Relaxed crystal structures

Sr2LaIrO6 (R-3), relaxed in r2SCAN:
{"group": "R-3", "cell": {"a": 6.058, "c": 13.977}, "sites": [["Sr", "6c", 0, 0, 0.2637], ["La", "3a", 0, 0, 0], ["Ir", "3b", 0, 0, 0.5], ["O", "18f", 0.0402, 0.4351, 0.2467]]}

TlSr2IrO6 (P-1), relaxed in r2SCAN:
{"group": "P-1", "cell": {"a": 5.686, "b": 5.734, "c": 5.845, "alpha": 90.39, "beta": 118.31, "gamma": 119.72}, "sites": [["Tl", "1a", 0, 0, 0], ["Sr", "2i", 0.4917, 0.2481, 0.7344], ["Ir", "1g", 0, 0.5, 0.5], ["O", "2i", 0.0206, 0.8066, 0.3348], ["O", "2i", 0.0811, 0.7156, 0.8286], ["O", "2i", 0.4565, 0.6769, 0.6746]]}

Sr2BiIrO6 (R-3), relaxed in r2SCAN:
{"group": "R-3", "cell": {"a": 5.995, "c": 13.779}, "sites": [["Sr", "6c", 0, 0, 0.2599], ["Bi", "3a", 0, 0, 0], ["Ir", "3b", 0, 0, 0.5], ["O", "18f", 0.0343, 0.432, 0.2475]]}

Sr2LaRuO6 (R-3), relaxed in r2SCAN:
{"group": "R-3", "cell": {"a": 6.029, "c": 14.089}, "sites": [["Sr", "6c", 0, 0, 0.2629], ["La", "3a", 0, 0, 0], ["Ru", "3b", 0, 0, 0.5], ["O", "18f", 0.0426, 0.4366, 0.247]]}

Sr2ScRuO6 (P-1), relaxed in r2SCAN:
{"group": "P-1", "cell": {"a": 5.62, "b": 5.625, "c": 5.628, "alpha": 60.18, "beta": 89.83, "gamma": 60.1}, "sites": [["Sr", "2i", 0.2476, 0.5021, 0.7465], ["Sc", "1a", 0, 0, 0], ["Ru", "1f", 0.5, 0, 0.5], ["O", "2i", 0.2255, 0.9986, 0.292], ["O", "2i", 0.2366, 0.4844, 0.2805], ["O", "2i", 0.311, 0.9593, 0.7944]]}
